Relaxed point defects in Mn3Ge5 (P-4n2)

Each is one defect in a periodic cell, named by the atoms that it adds and removes. Nearby atoms may have rearranged, and its site needn't be the most stable one. Unless it was free, the lattice is the bulk crystal's, which may come from another functional.

As in place of one Mn atom (AsGe40Mn23, net moment 2.3 μB), relaxed in r2SCAN:
64
Lattice="0 0 -14.1837 5.8266 5.8266 14.1837 5.8266 -5.8266 14.1837" pbc="T T T"
Mn 2.923 2.913 -7.06
Ge 1.583 -0.985 -6.35
Ge 2.004 1.787 -4.862
Mn 0.033 0.017 -4.687
Mn 2.915 -0.011 -3.485
Mn 2.917 -2.917 -2.376
Mn 2.917 2.9 -2.337
Ge 4.715 -0.974 -2.16
Ge 1.125 0.972 -2.148
Ge 1.98 -1.249 -0.801
Ge 3.859 1.269 -0.738
Mn 5.83 -0.01 0.023
Ge 4.345 -1.955 0.615
Ge 4.38 3.859 0.619
Mn 2.888 0 1.27
Ge 4.837 -4.441 1.896
Ge 4.878 1.221 2.037
Ge 3.977 -0.978 3.503
Ge 2.178 0.89 3.539
Mn 5.711 -2.829 3.596
Mn 5.806 2.909 3.562
As 5.764 -5.088 4.527
Ge 3.654 -3.593 4.847
Mn 5.868 -0.021 4.782
Ge 7.633 -2.021 4.925
Ge 4.149 1.92 5.055
Ge 7.445 3.894 5.119
Mn 2.971 -0.035 5.916
Ge 4.943 -1.69 6.366
Ge 4.929 4.165 6.36
Ge 6.799 1.44 6.548
Ge 6.855 -4.39 6.686
Mn 8.741 2.878 7.132
Ge 7.362 -0.979 7.817
Ge 4.274 0.927 7.858
Mn 5.837 -2.922 8.374
Mn 5.843 2.897 8.372
Ge 3.881 -1.725 9.23
Ge 7.83 1.767 9.281
Mn 5.852 0.01 9.548
Ge 4.814 -3.908 10.627
Ge 6.886 -1.893 10.648
Ge 4.782 1.923 10.62
Ge 6.867 3.926 10.639
Mn 8.758 -0.002 10.693
Ge 10.532 -0.995 12.016
Ge 6.924 0.951 12.011
Mn 5.81 -2.929 12.995
Mn 5.843 2.914 13.002
Ge 9.658 1.217 13.351
Ge 7.782 -1.311 13.453
Mn 11.648 -0.002 14.212
Ge 7.233 -3.872 14.845
Ge 7.296 1.952 14.803
Mn 8.757 -0.014 15.447
Ge 6.775 4.482 16.121
Ge 6.783 -1.254 16.246
Mn 8.734 -2.916 16.585
Mn 8.707 2.92 16.633
Ge 7.651 0.932 17.606
Ge 9.824 -1.015 17.758
Mn 8.829 -0.045 20.065
Ge 10.107 0.937 22.016
Ge 9.723 -1.677 23.361

As in place of one Ge atom (AsGe39Mn24), relaxed in r2SCAN:
64
Lattice="0 0 -14.1837 5.8266 5.8266 14.1837 5.8266 -5.8266 14.1837" pbc="T T T"
Mn 0.009 0.009 -9.469
Ge 1.564 -0.948 -6.382
Ge 1.969 1.756 -4.954
Mn 0.006 -0.002 -4.684
Mn 2.915 -0.006 -3.532
Mn 2.921 -2.913 -2.369
Mn 2.918 2.897 -2.402
Ge 4.71 -0.954 -2.165
Ge 1.134 0.95 -2.146
Ge 1.953 -1.319 -0.731
Ge 3.861 1.314 -0.731
Mn 5.833 -0.032 0.04
Mn 5.819 5.819 0.008
Ge 4.365 -1.984 0.604
Ge 4.456 3.849 0.693
Mn 2.906 0.012 1.225
Ge 4.865 -4.643 2.114
Ge 4.843 1.201 2.109
Mn 2.914 -2.913 2.386
Mn 5.837 -2.881 3.548
Ge 3.899 -0.997 3.537
Ge 1.891 1.027 3.538
Mn 5.825 2.917 3.553
Mn 5.834 -0.012 4.68
Ge 4.103 -3.862 4.992
Ge 7.612 -1.976 5.004
Ge 4.067 1.961 4.969
Ge 7.587 3.869 4.971
Mn 2.92 -0.001 5.876
Ge 6.783 -4.279 6.415
Ge 4.888 -1.561 6.387
Ge 6.774 1.552 6.396
Ge 4.886 4.257 6.385
Mn 2.918 -2.916 7.096
Mn 2.921 2.911 7.106
Ge 7.391 -0.945 7.804
Ge 4.265 0.938 7.81
Mn 5.83 -2.915 8.315
Mn 5.833 2.908 8.314
Ge 3.871 -1.749 9.214
Ge 7.788 1.739 9.223
Mn 5.828 -0.006 9.498
Ge 4.801 -3.925 10.628
Ge 6.862 -1.902 10.626
Ge 4.813 1.894 10.632
Ge 6.865 3.92 10.628
Mn 8.744 -0.006 10.655
Ge 10.518 -0.971 12.039
Ge 6.976 0.955 12.054
Mn 5.819 -2.923 12.964
Mn 5.827 2.903 12.979
Ge 7.797 -1.352 13.431
Ge 9.679 1.296 13.442
Ge 7.181 -3.861 14.859
Ge 7.173 1.977 14.892
Mn 8.727 -0.012 15.398
As 6.786 -1.117 16.34
Ge 6.768 4.675 16.306
Mn 8.692 -2.868 16.579
Ge 9.776 -1.006 17.745
Ge 7.741 1.063 17.79
Mn 8.748 0.007 20.062
Ge 10.092 0.938 21.996
Ge 9.698 -1.758 23.408

Ga in place of one Mn atom (GaGe40Mn23, net moment 2.7 μB), relaxed in r2SCAN:
64
Lattice="0 0 -14.1837 5.8266 5.8266 14.1837 5.8266 -5.8266 14.1837" pbc="T T T"
Ge 1.706 -0.928 -6.354
Ge 3.836 -1.903 -4.837
Ge 1.998 1.907 -4.838
Mn 2.918 0.002 -3.652
Mn 2.916 -2.906 -2.549
Mn 2.919 2.91 -2.549
Ge 4.466 -0.953 -1.981
Ge 1.373 0.956 -1.975
Ge 1.963 -1.564 -0.614
Ge 3.872 1.565 -0.615
Ge 4.669 -1.946 0.81
Ge 4.671 3.87 0.817
Mn 2.917 0.002 1.066
Ge 4.829 -4.787 2.212
Mn 2.929 -2.916 2.222
Ge 4.809 1.041 2.197
Mn 5.831 -2.912 3.416
Mn 5.83 2.915 3.358
Ge 3.865 -1.119 3.579
Ge 1.97 1.122 3.578
Mn 5.844 0.001 4.526
Ge 4.184 -3.868 4.987
Ge 7.479 -1.952 4.984
Ge 4.259 1.968 5.024
Ge 7.403 3.864 5.022
Mn 2.916 0.003 5.75
Ge 6.811 -4.378 6.248
Ge 4.85 -1.438 6.252
Ge 6.758 1.377 6.427
Ge 4.903 4.456 6.429
Mn 2.911 -2.909 6.994
Mn 2.923 2.916 6.994
Ge 4.129 0.934 7.83
Ge 7.697 -0.846 7.932
Ga 5.831 -2.911 8.155
Mn 5.831 2.916 8.151
Mn 5.839 -5.772 9.332
Mn 5.82 -0.053 9.332
Ge 7.717 1.949 9.348
Ge 3.946 3.883 9.347
Mn 8.743 0.001 10.389
Ge 4.884 1.738 10.74
Ge 6.777 4.094 10.743
Ge 4.847 -4.17 10.908
Ge 6.814 -1.655 10.905
Ge 10.261 -0.946 12.167
Ge 7.226 0.949 12.167
Mn 5.831 -2.912 12.88
Mn 5.831 2.915 12.85
Ge 7.828 -1.605 13.634
Ge 9.659 1.609 13.635
Mn 5.852 -0.002 14.077
Ge 6.991 -3.876 14.995
Ge 6.989 1.96 15.001
Mn 8.744 0.002 15.299
Mn 8.732 -2.907 16.406
Ge 6.83 -1.035 16.395
Ge 6.851 4.789 16.38
Ge 9.697 -1.128 17.769
Ge 7.791 1.132 17.769
Mn 11.644 0.003 18.711
Mn 8.744 0.004 19.966
Ge 9.789 0.851 22.118
Mn 11.635 0.005 28.26

Ga in place of one Ge atom (GaGe39Mn24, net moment 0.2 μB), relaxed in r2SCAN:
64
Lattice="0 0 -14.1837 5.8266 5.8266 14.1837 5.8266 -5.8266 14.1837" pbc="T T T"
Mn 2.91 2.906 -7.09
Ge 1.564 -0.946 -6.377
Ge 1.964 1.755 -4.97
Mn 2.918 -0.005 -3.546
Mn 2.917 -2.917 -2.394
Mn 2.918 2.914 -2.39
Ge 4.677 -0.961 -2.121
Ge 1.159 0.949 -2.122
Ge 1.968 -1.373 -0.697
Ge 3.859 1.349 -0.715
Mn 0.008 0.003 -0.002
Ge 4.504 -1.973 0.722
Ge 4.5 3.866 0.712
Mn 2.924 -0.012 1.183
Ge 4.849 1.171 2.117
Ge 4.889 -4.688 2.158
Mn 2.917 -2.913 2.386
Mn 5.779 -2.865 3.546
Ge 3.899 -0.986 3.546
Ga 1.893 1.02 3.546
Mn 5.833 2.907 3.546
Mn 5.827 -0.004 4.706
Ge 7.601 -1.976 4.933
Ge 4.025 1.957 4.918
Ge 4.048 -3.871 4.962
Ge 7.569 3.891 4.975
Mn 2.926 -0.01 5.909
Ge 6.777 -4.255 6.335
Ge 4.886 -1.59 6.37
Ge 6.767 1.574 6.38
Ge 4.874 4.24 6.38
Mn 8.738 2.911 7.098
Ge 7.377 -0.951 7.786
Ge 4.286 0.945 7.789
Mn 5.832 -2.924 8.298
Mn 5.831 2.912 8.314
Ge 3.875 -1.763 9.213
Ge 7.793 1.755 9.215
Mn 5.831 -0.004 9.485
Mn 5.826 5.822 9.482
Ge 4.811 -3.938 10.639
Ge 6.851 -1.898 10.637
Mn 8.743 -0.003 10.638
Ge 4.815 1.897 10.634
Ge 6.843 3.925 10.642
Ge 10.502 -0.952 12.064
Ge 6.985 0.947 12.06
Mn 5.838 -2.919 12.977
Mn 5.828 2.909 12.961
Ge 7.802 -1.363 13.495
Ge 9.691 1.363 13.489
Mn 5.829 0.002 14.178
Ge 7.168 -3.864 14.941
Ge 7.166 1.973 14.895
Mn 8.746 0.01 15.4
Ge 6.784 -1.134 16.314
Ge 6.782 4.715 16.358
Mn 8.751 -2.882 16.57
Ge 9.749 -1.009 17.73
Ge 7.709 1.031 17.73
Mn 11.622 -0.012 18.889
Mn 8.73 -0.006 20.059
Ge 10.103 0.938 21.964
Ge 9.692 -1.762 23.396

P in place of one Mn atom (Ge40Mn23P, net moment 2.3 μB), relaxed in r2SCAN:
64
Lattice="0 0 -14.1837 5.8266 5.8266 14.1837 5.8266 -5.8266 14.1837" pbc="T T T"
Ge 1.702 -0.933 -6.264
Ge 1.939 1.848 -4.908
Mn 2.904 0 -3.625
Mn 2.913 -2.897 -2.457
Ge 4.643 -0.939 -2.153
Ge 1.155 0.936 -2.18
Ge 1.956 -1.358 -0.741
Ge 3.874 1.362 -0.746
Mn 5.818 -5.786 -0.012
Ge 4.434 -1.963 0.604
Ge 4.519 3.877 0.721
Mn 2.922 -0.033 1.178
Ge 4.87 1.117 2.122
Ge 6.67 -0.777 2.209
Mn 3.011 2.787 2.338
Ge 4.893 -4.588 2.353
P 6.701 -2.939 3.092
Ge 2.162 0.744 3.535
Mn 5.813 2.94 3.493
Ge 3.9 -1.195 3.7
Mn 5.792 0.051 4.625
Ge 4.162 -3.842 4.987
Ge 4.087 2.015 4.99
Ge 7.283 -1.939 5.217
Ge 7.371 3.871 5.151
Mn 2.892 -0.008 5.83
Ge 4.85 -1.44 6.433
Ge 4.852 4.335 6.434
Ge 6.752 -4.437 6.496
Ge 6.752 1.415 6.499
Mn 8.7 -2.921 7.037
Mn 8.726 2.908 7.065
Ge 7.523 -0.929 7.943
Ge 4.16 0.949 7.853
Mn 5.826 -2.898 8.23
Mn 5.821 2.928 8.274
Ge 3.894 -1.83 9.286
Ge 7.761 1.819 9.263
Mn 5.822 -5.814 9.421
Mn 5.807 0.001 9.439
Mn 8.719 -0.001 10.573
Ge 4.801 -3.995 10.662
Ge 6.817 -1.838 10.68
Ge 4.824 1.855 10.665
Ge 6.786 3.964 10.669
Mn 8.718 -2.927 11.725
Ge 10.388 -0.954 12.109
Ge 7.03 0.952 12.088
Mn 5.834 -2.908 12.934
Mn 5.816 2.926 12.92
Ge 7.789 -1.415 13.505
Ge 9.69 1.436 13.483
Mn 5.83 -0.016 14.162
Ge 7.284 -3.875 14.749
Ge 7.115 1.977 14.862
Mn 8.763 0.022 15.352
Ge 6.752 4.687 16.257
Mn 8.738 2.896 16.479
Ge 9.651 -1.058 17.747
Ge 7.746 1.174 17.89
Mn 11.615 0.033 18.804
Mn 8.732 -0.019 20.004
Ge 10.018 0.947 22.006
Ge 9.722 -1.811 23.46

P in place of one Ge atom (Ge39Mn24P, net moment 0.5 μB), relaxed in r2SCAN:
64
Lattice="0 0 -14.1837 5.8266 5.8266 14.1837 5.8266 -5.8266 14.1837" pbc="T T T"
Ge 1.77 -0.953 -6.297
Mn 0.004 -0.004 -4.872
Ge 1.9 1.888 -4.879
Mn 2.918 -0.004 -3.709
Mn 2.911 2.897 -2.544
Ge 1.31 0.933 -2.063
Ge 4.507 -0.952 -2.045
Ge 3.863 1.503 -0.655
Ge 1.963 -1.543 -0.621
Ge 4.661 -1.989 0.785
Ge 4.651 3.846 0.808
Mn 2.912 0.004 1.085
Ge 4.8 -4.797 2.214
Mn 2.914 -2.913 2.22
Ge 4.797 1.035 2.214
Mn 5.851 -2.828 3.308
Mn 5.822 2.915 3.358
Ge 3.829 -1.117 3.616
Ge 1.98 1.165 3.619
Mn 5.841 -5.804 4.547
Mn 5.856 -0.031 4.478
Ge 4.299 -3.836 5.036
Ge 7.424 -1.973 5.062
Ge 4.313 1.964 5.085
Ge 7.381 3.864 5.05
Mn 2.92 0.009 5.754
Ge 4.891 -1.362 6.438
Ge 6.783 -4.469 6.475
Ge 6.779 1.331 6.472
Ge 4.893 4.507 6.491
Mn 2.916 -2.914 6.958
Mn 2.929 2.916 6.983
Ge 7.588 -0.953 7.889
Ge 4.068 0.94 7.891
Mn 5.831 2.908 8.149
Mn 5.831 -2.91 8.158
Ge 3.942 -1.881 9.299
Mn 5.83 -0.003 9.313
Ge 7.712 1.88 9.314
Ge 3.933 3.93 9.308
Mn 8.737 -0.004 10.467
Ge 4.865 -4.06 10.714
Ge 6.781 -1.771 10.722
Ge 4.884 1.765 10.723
Ge 6.782 4.05 10.726
Mn 8.74 2.911 11.664
Ge 10.304 -0.957 12.139
Ge 7.179 0.936 12.174
Mn 5.811 -2.929 12.862
Mn 5.818 2.906 12.868
Ge 7.798 -1.588 13.549
Ge 9.663 1.52 13.576
Mn 5.857 -0.03 14.143
Ge 6.985 -3.888 14.942
Ge 6.955 1.997 14.995
Mn 8.655 -0.026 15.313
Mn 8.632 -2.806 16.404
P 6.834 -1.01 16.399
Ge 6.832 4.815 16.397
Ge 7.814 1.16 17.829
Ge 9.716 -1.152 17.855
Mn 8.755 0.016 19.943
Ge 9.894 0.96 22.081
Mn 11.63 -0.014 28.259

Al in place of one Mn atom (AlGe40Mn23, net moment 2.7 μB), relaxed in r2SCAN:
64
Lattice="0 0 -14.1837 5.8266 5.8266 14.1837 5.8266 -5.8266 14.1837" pbc="T T T"
Ge 1.722 -0.95 -6.335
Ge 1.984 1.912 -4.818
Mn 2.919 0.003 -3.67
Mn 2.91 -2.9 -2.55
Mn 2.927 2.905 -2.552
Ge 4.475 -0.944 -1.993
Ge 1.367 0.95 -1.988
Ge 1.966 -1.56 -0.616
Ge 3.87 1.563 -0.618
Ge 4.677 -1.946 0.815
Ge 4.669 3.871 0.808
Mn 2.916 0.003 1.068
Ge 4.82 -4.797 2.218
Mn 2.922 -2.909 2.217
Ge 4.814 1.039 2.197
Mn 5.831 -2.91 3.384
Mn 5.829 2.917 3.383
Ge 3.881 -1.134 3.593
Ge 1.952 1.139 3.595
Mn 5.836 0.026 4.52
Mn 5.823 5.806 4.521
Ge 4.247 -3.868 5.024
Ge 7.409 -1.954 5.03
Ge 4.208 1.97 5.002
Ge 7.451 3.859 5.002
Mn 2.916 0.001 5.747
Ge 6.778 -4.5 6.352
Ge 4.88 -1.325 6.35
Ge 6.773 1.415 6.396
Ge 4.883 4.404 6.389
Mn 2.968 -2.9 6.998
Mn 8.688 -2.924 6.999
Ge 4.108 0.949 7.849
Ge 7.683 -0.847 7.92
Mn 5.83 2.914 8.145
Al 5.832 -2.91 8.155
Mn 5.855 -5.75 9.322
Mn 5.803 -0.077 9.319
Ge 7.713 1.932 9.333
Ge 3.949 3.899 9.332
Ge 3.85 -1.909 9.365
Mn 8.744 0.003 10.397
Ge 4.894 1.736 10.726
Ge 6.772 4.097 10.731
Ge 4.849 -4.141 10.868
Ge 6.817 -1.671 10.874
Ge 10.265 -0.94 12.163
Ge 7.227 0.945 12.168
Mn 5.831 2.915 12.845
Mn 5.833 -2.91 12.87
Ge 7.824 -1.606 13.626
Ge 9.668 1.61 13.624
Mn 5.851 0 14.078
Ge 6.983 -3.874 15.002
Ge 6.993 1.959 14.991
Mn 8.744 0.003 15.281
Mn 8.739 -2.913 16.402
Ge 6.84 -1.023 16.402
Ge 6.847 4.793 16.382
Ge 9.675 -1.129 17.782
Ge 7.809 1.137 17.783
Mn 8.744 0.001 19.956
Ge 9.808 0.855 22.103
Mn 11.637 0.004 28.261

Al in place of one Ge atom (AlGe39Mn24, net moment 0.3 μB), relaxed in r2SCAN:
64
Lattice="0 0 -14.1837 5.8266 5.8266 14.1837 5.8266 -5.8266 14.1837" pbc="T T T"
Mn 2.908 2.903 -7.093
Ge 1.567 -0.937 -6.377
Ge 1.967 1.758 -4.967
Mn 2.921 -0.007 -3.546
Mn 2.92 -2.916 -2.381
Mn 2.92 2.912 -2.4
Ge 4.674 -0.965 -2.113
Ge 1.155 0.947 -2.124
Ge 1.967 -1.378 -0.682
Ge 3.851 1.346 -0.715
Mn 0.01 0.005 0.002
Ge 4.502 -1.969 0.726
Ge 4.504 3.866 0.722
Mn 2.918 -0.013 1.193
Ge 4.83 1.184 2.111
Ge 4.905 -4.699 2.183
Mn 2.916 -2.914 2.381
Mn 5.776 -2.863 3.546
Ge 3.901 -0.988 3.546
Al 1.909 1.004 3.546
Mn 5.837 2.903 3.546
Mn 5.828 -0.003 4.711
Ge 7.612 -1.992 4.908
Ge 4.001 1.964 4.886
Ge 4.047 -3.873 4.964
Ge 7.556 3.91 4.981
Mn 2.927 -0.005 5.899
Ge 6.777 -4.251 6.287
Ge 4.882 -1.589 6.366
Ge 6.769 1.578 6.381
Ge 4.874 4.236 6.37
Mn 8.74 2.911 7.098
Ge 7.374 -0.954 7.777
Ge 4.291 0.946 7.774
Mn 5.833 -2.931 8.285
Mn 5.834 2.916 8.313
Ge 3.878 -1.761 9.205
Ge 7.794 1.746 9.203
Mn 5.829 -0.007 9.473
Mn 5.828 5.82 9.492
Ge 4.805 -3.938 10.635
Ge 6.851 -1.891 10.641
Mn 8.743 -0.003 10.638
Ge 4.823 1.892 10.637
Ge 6.848 3.917 10.638
Ge 10.51 -0.95 12.06
Ge 6.994 0.946 12.073
Mn 5.844 -2.92 12.991
Mn 5.824 2.906 12.963
Ge 7.808 -1.373 13.504
Ge 9.694 1.366 13.499
Mn 5.829 0 14.177
Ge 7.162 1.971 14.895
Ge 7.165 -3.864 14.989
Mn 8.748 0.015 15.404
Ge 6.786 -1.134 16.311
Ge 6.776 4.739 16.389
Mn 8.759 -2.869 16.59
Ge 9.738 -0.999 17.73
Ge 7.703 1.037 17.73
Mn 11.609 -0.019 18.869
Mn 8.725 -0.008 20.055
Ge 10.113 0.932 21.955
Ge 9.689 -1.77 23.4

Ni in place of one Mn atom (Ge40Mn23Ni, net moment 1.7 μB), relaxed in r2SCAN:
64
Lattice="0 0 -14.1837 5.8266 5.8266 14.1837 5.8266 -5.8266 14.1837" pbc="T T T"
Mn 0 0 -9.525
Ge 1.544 -0.942 -6.387
Ge 1.966 1.756 -4.943
Mn 0 0 -4.659
Mn 2.904 -0.015 -3.516
Mn 2.913 2.913 -2.379
Mn 2.913 -2.913 -2.346
Ge 1.12 0.972 -2.162
Ge 4.688 -0.938 -2.12
Ge 1.958 -1.28 -0.718
Ge 3.854 1.363 -0.684
Ni 0 0 0
Ge 4.464 -1.972 0.684
Ge 4.546 3.868 0.718
Mn 2.907 0.011 1.216
Ge 4.888 1.138 2.12
Ge 4.855 -4.706 2.162
Mn 2.913 2.913 2.346
Mn 2.913 -2.913 2.379
Mn 5.842 -2.923 3.516
Ge 3.935 -1.021 3.534
Mn 5.811 2.923 3.516
Ge 1.92 1.04 3.574
Mn 5.827 0 4.688
Ge 4.07 -3.86 4.943
Ge 7.583 3.86 4.943
Ge 7.552 -1.953 4.993
Ge 4.101 1.953 4.993
Mn 2.915 -0.006 5.87
Ge 6.768 -4.283 6.387
Ge 4.884 -1.567 6.38
Ge 6.769 1.567 6.38
Ge 4.885 4.283 6.387
Mn 2.913 -2.913 7.091
Mn 2.913 2.913 7.093
Ge 7.394 -0.942 7.804
Ge 4.259 0.942 7.804
Mn 5.833 -2.911 8.314
Mn 5.82 2.911 8.314
Ge 3.873 -1.725 9.191
Ge 7.78 1.725 9.191
Mn 5.827 0 9.495
Ge 4.787 -3.907 10.61
Ge 6.867 3.907 10.61
Ge 6.848 -1.892 10.65
Mn 8.749 0.015 10.668
Ge 4.805 1.892 10.65
Ge 10.533 -0.972 12.022
Ge 6.965 0.938 12.064
Mn 5.815 -2.92 12.968
Mn 5.838 2.92 12.968
Ge 7.799 -1.363 13.499
Ge 9.695 1.28 13.466
Mn 5.827 0 14.184
Ge 7.107 -3.868 14.901
Ge 7.189 1.972 14.868
Mn 8.746 -0.011 15.4
Ge 6.765 -1.138 16.304
Ge 6.798 4.706 16.346
Ge 7.718 1.021 17.717
Ge 9.734 -1.04 17.757
Mn 8.738 0.006 20.054
Ge 10.11 0.942 21.98
Ge 9.687 -1.756 23.425

Ni in place of one Ge atom (Ge39Mn24Ni, net moment 0.1 μB), relaxed in r2SCAN:
64
Lattice="0 0 -14.1837 5.8266 5.8266 14.1837 5.8266 -5.8266 14.1837" pbc="T T T"
Ge 1.541 -0.943 -6.383
Ge 1.967 1.748 -4.968
Mn 2.926 -0.012 -3.546
Mn 2.925 2.912 -2.405
Ge 4.671 -0.969 -2.102
Ge 1.166 0.946 -2.124
Ge 1.972 -1.371 -0.686
Ge 3.856 1.372 -0.709
Ge 4.492 -1.97 0.722
Ge 4.543 3.86 0.74
Mn 2.928 0.014 1.175
Ge 4.872 -4.702 2.131
Ge 4.873 1.185 2.091
Mn 2.952 -2.902 2.431
Mn 5.887 -2.973 3.546
Ge 3.71 -0.796 3.546
Ni 1.969 0.944 3.546
Mn 5.804 2.936 3.546
Mn 5.807 -5.805 4.668
Mn 5.815 -0.039 4.661
Ge 3.904 1.934 4.818
Ge 3.992 -3.808 4.923
Ge 7.615 -1.959 4.96
Ge 7.555 3.867 5.001
Mn 2.899 -0.014 5.917
Ge 6.818 -4.186 6.205
Ge 4.883 -1.578 6.37
Ge 6.772 1.52 6.393
Ge 4.88 4.197 6.352
Mn 2.923 2.915 7.115
Ge 7.431 -0.936 7.818
Ge 4.284 0.941 7.778
Mn 5.857 -2.907 8.281
Mn 5.836 2.894 8.302
Ge 3.882 -1.758 9.194
Ge 7.817 1.756 9.204
Mn 5.836 -0.004 9.469
Mn 5.827 5.815 9.496
Ge 4.805 -3.939 10.623
Mn 8.746 -0.006 10.638
Ge 4.82 1.879 10.643
Ge 6.861 3.92 10.633
Ge 6.852 -1.892 10.652
Mn 8.744 2.904 11.806
Ge 10.51 -0.965 12.048
Ge 6.984 0.922 12.072
Mn 5.82 -2.944 12.994
Mn 5.846 2.904 12.973
Ge 9.676 1.309 13.457
Ge 7.798 -1.45 13.553
Mn 5.839 -0.005 14.178
Mn 5.825 5.817 14.161
Ge 7.22 1.968 14.883
Ge 7.099 -3.905 15.071
Mn 8.738 -0.025 15.411
Ge 6.722 -1.078 16.352
Ge 6.806 4.836 16.458
Mn 8.718 -2.894 16.607
Ge 9.71 -0.97 17.73
Ge 7.671 1.069 17.73
Mn 8.765 0.002 20.048
Mn 8.744 2.901 21.281
Ge 10.19 0.942 21.907
Ge 9.704 -1.77 23.411

Bi in place of one Mn atom (BiGe40Mn23, net moment 2.2 μB), relaxed in r2SCAN:
64
Lattice="0 0 -14.1837 5.8266 5.8266 14.1837 5.8266 -5.8266 14.1837" pbc="T T T"
Mn 0.003 0.003 -9.488
Mn 2.917 -2.911 -7.055
Ge 1.562 -0.937 -6.373
Ge 1.978 1.678 -5.079
Mn 0.004 0.002 -4.688
Mn 2.967 0.023 -3.55
Mn 2.918 -2.912 -2.46
Ge 1.147 1.118 -2.477
Mn 2.918 2.915 -2.267
Ge 4.732 -1.039 -2.234
Ge 3.822 1.044 -0.923
Ge 2.194 -1.783 -0.449
Bi 0.005 0.001 0.003
Ge 4.041 3.639 0.45
Ge 4.779 -2.005 0.925
Mn 2.944 -0.086 1.215
Ge 4.791 1.107 2.233
Mn 2.917 -2.912 2.285
Ge 4.72 -4.676 2.477
Mn 2.917 2.916 2.468
Mn 5.811 -2.861 3.561
Ge 3.887 -1.072 3.635
Ge 1.865 1.1 3.576
Mn 5.85 2.865 3.561
Mn 5.83 0.002 4.662
Ge 7.581 -1.941 4.97
Ge 4.08 1.945 4.971
Ge 4.143 -3.851 5.075
Ge 7.515 3.857 5.076
Mn 2.913 -0.008 5.882
Ge 6.769 -4.255 6.369
Ge 4.894 -1.536 6.404
Ge 6.767 1.541 6.403
Ge 4.892 4.261 6.371
Mn 2.917 2.916 7.062
Ge 7.359 -0.935 7.778
Ge 4.302 0.939 7.779
Mn 5.841 -2.916 8.31
Mn 5.82 2.92 8.31
Ge 3.887 -1.739 9.212
Ge 7.773 1.742 9.21
Mn 5.83 0.001 9.532
Ge 4.749 1.949 10.55
Ge 4.729 -3.959 10.602
Ge 6.913 -1.944 10.55
Mn 8.694 -0.018 10.635
Ge 6.932 3.962 10.603
Ge 10.514 -1.113 11.708
Ge 6.929 1.043 11.95
Mn 5.918 -2.885 12.978
Mn 5.744 2.89 12.976
Ge 7.84 -1.04 13.261
Ge 9.468 1.788 13.736
Mn 5.832 0.002 14.188
Ge 7.621 -3.636 14.635
Ge 6.88 2.012 15.109
Mn 8.717 0.09 15.4
Ge 6.869 -1.103 16.416
Ge 6.941 4.68 16.66
Ge 9.796 -1.095 17.761
Ge 7.773 1.076 17.819
Mn 8.749 0.012 20.064
Ge 10.101 0.942 21.992
Ge 9.683 -1.674 23.289

Bi in place of one Ge atom (BiGe39Mn24), relaxed in r2SCAN:
64
Lattice="0 0 -14.1837 5.8266 5.8266 14.1837 5.8266 -5.8266 14.1837" pbc="T T T"
Ge 1.735 -0.991 -6.251
Ge 1.978 1.903 -4.851
Mn 2.902 0.02 -3.615
Mn 2.91 -2.904 -2.478
Ge 4.572 -0.938 -2.074
Ge 1.231 0.955 -2.076
Ge 1.972 -1.449 -0.674
Ge 3.849 1.456 -0.666
Ge 4.561 -1.975 0.74
Ge 4.572 3.851 0.744
Mn 2.914 -0.014 1.146
Ge 4.85 1.084 2.134
Ge 4.872 -4.781 2.157
Mn 2.902 2.894 2.286
Mn 5.824 2.89 3.448
Mn 5.849 -2.945 3.453
Ge 1.977 1.011 3.522
Ge 3.912 -1.077 3.562
Mn 5.803 5.758 4.463
Mn 5.836 -0.028 4.651
Ge 4.019 -3.827 4.864
Ge 7.563 -1.924 4.923
Ge 4.173 1.955 5.018
Ge 7.481 3.84 5.009
Mn 2.998 -0.067 5.784
Bi 6.684 -4.372 6.428
Ge 6.768 1.457 6.428
Ge 4.911 4.397 6.378
Ge 4.911 -1.486 6.475
Mn 2.997 2.981 7.069
Ge 7.48 -0.928 7.846
Ge 4.172 0.959 7.837
Mn 5.836 2.941 8.205
Mn 5.803 -2.845 8.389
Ge 3.873 -1.813 9.325
Ge 7.71 1.873 9.336
Mn 5.85 -5.794 9.403
Mn 5.824 0.023 9.405
Mn 8.759 0.026 10.53
Ge 4.871 -3.96 10.697
Ge 6.799 -1.805 10.705
Ge 4.851 1.829 10.719
Ge 6.799 4.043 10.733
Mn 8.741 -2.9 11.707
Ge 10.388 -0.938 12.114
Ge 7.102 0.954 12.116
Mn 5.825 -2.903 12.915
Mn 5.825 2.914 12.91
Ge 7.799 -1.465 13.528
Ge 9.681 1.457 13.519
Mn 5.826 -0.001 14.128
Mn 5.824 5.817 14.123
Ge 7.061 -3.87 14.927
Ge 7.102 1.96 14.923
Mn 8.736 -0.008 15.331
Ge 6.799 -1.13 16.305
Ge 6.797 4.721 16.334
Mn 8.759 2.887 16.508
Ge 9.7 -1.101 17.712
Ge 7.708 1.042 17.702
Mn 8.748 0.017 20.023
Mn 8.747 2.898 21.201
Ge 9.847 0.915 22.175
Ge 9.739 -1.836 23.474
